Relaxed structures: Fd-3m C(100) on I4/mmm SnF4(001)

5 cells of C(100) on 2 of SnF4(001), with [031] along [110]; the film is strained by +2.2% and +2.2% in the plane and −0.5% along its normal. The learned potential PET-MAD placed the film on the substrate, for up to three pairs of terminations. DFT then relaxed up to 6 Å on each side of the interface, with the rest of the substrate held and the rest of the film rigid, and the same atoms of each slab alone.

The strained slab of Fd-3m C(100) alone (C80H10), relaxed in r2SCAN+rVV10:
90
Lattice="4.0647 4.0647 0 -4.0647 4.0647 0 0 0 28" pbc="T T F"
C 1.419 5.968 6.878
C -0.08 1.508 7.062
C 0.367 2.818 7.055
C -1.678 4.724 7.064
C -1.227 6.03 7.05
C 1.758 2.841 7.718
C -0.655 3.774 7.726
C -3.067 4.691 7.722
C 2.562 5.449 7.661
C 0.186 6.104 7.681
C 2.205 4.144 8.541
C 0.558 7.456 8.548
C -1.143 2.608 8.664
C -0.162 4.933 8.675
C 1.379 1.732 8.762
C -2.318 2.968 9.516
C 3.407 3.757 9.46
C 1.012 4.559 9.518
C 0.136 2.154 9.563
C -1.444 5.375 9.568
C -0.26 0.92 10.403
C 0.571 3.36 10.427
C -1.878 4.17 10.427
C 1.377 5.795 10.409
C -1.046 6.604 10.408
C 1.784 2.95 11.301
C -0.654 3.763 11.301
C -3.093 4.575 11.301
C 2.597 5.388 11.301
C 0.159 6.201 11.301
C 1.378 1.73 12.186
C -1.061 2.543 12.186
C 2.191 4.169 12.186
C -0.248 4.982 12.186
C 0.565 7.421 12.186
C 0.159 2.137 13.072
C -2.28 2.95 13.072
C 3.41 3.763 13.072
C 0.972 4.575 13.072
C -1.467 5.388 13.072
C -0.248 0.917 13.957
C 0.565 3.356 13.957
C -1.874 4.169 13.957
C 1.378 5.795 13.957
C -1.061 6.608 13.957
C 1.784 2.95 14.843
C -0.654 3.763 14.843
C -3.093 4.575 14.843
C 2.597 5.388 14.843
C 0.159 6.201 14.843
C 1.378 1.73 15.728
C -1.061 2.543 15.728
C 2.191 4.169 15.728
C -0.248 4.982 15.728
C 0.565 7.421 15.728
C 0.159 2.136 16.609
C -2.28 2.949 16.609
C 3.41 3.762 16.609
C 0.972 4.575 16.609
C -1.467 5.388 16.609
C -0.247 0.917 17.493
C 0.566 3.356 17.493
C -1.873 4.169 17.493
C 1.379 5.795 17.493
C -1.06 6.607 17.493
C 1.785 2.947 18.371
C -0.654 3.759 18.371
C -3.093 4.572 18.371
C 2.598 5.385 18.371
C 0.159 6.198 18.371
C 1.378 1.724 19.268
C -1.061 2.537 19.268
C 2.191 4.163 19.268
C -0.248 4.976 19.268
C 0.565 7.415 19.268
C 0.207 2.277 20.097
C -2.232 3.09 20.097
C 3.459 3.902 20.097
C 1.02 4.715 20.097
C -1.419 5.528 20.097
H -0.289 0.793 20.359
H 0.524 3.232 20.359
H -1.915 4.044 20.359
H 1.337 5.67 20.359
H -1.102 6.483 20.359
H 0.075 1.877 21.103
H -2.363 2.69 21.103
H 3.327 3.503 21.103
H 0.888 4.316 21.103
H -1.55 5.129 21.103
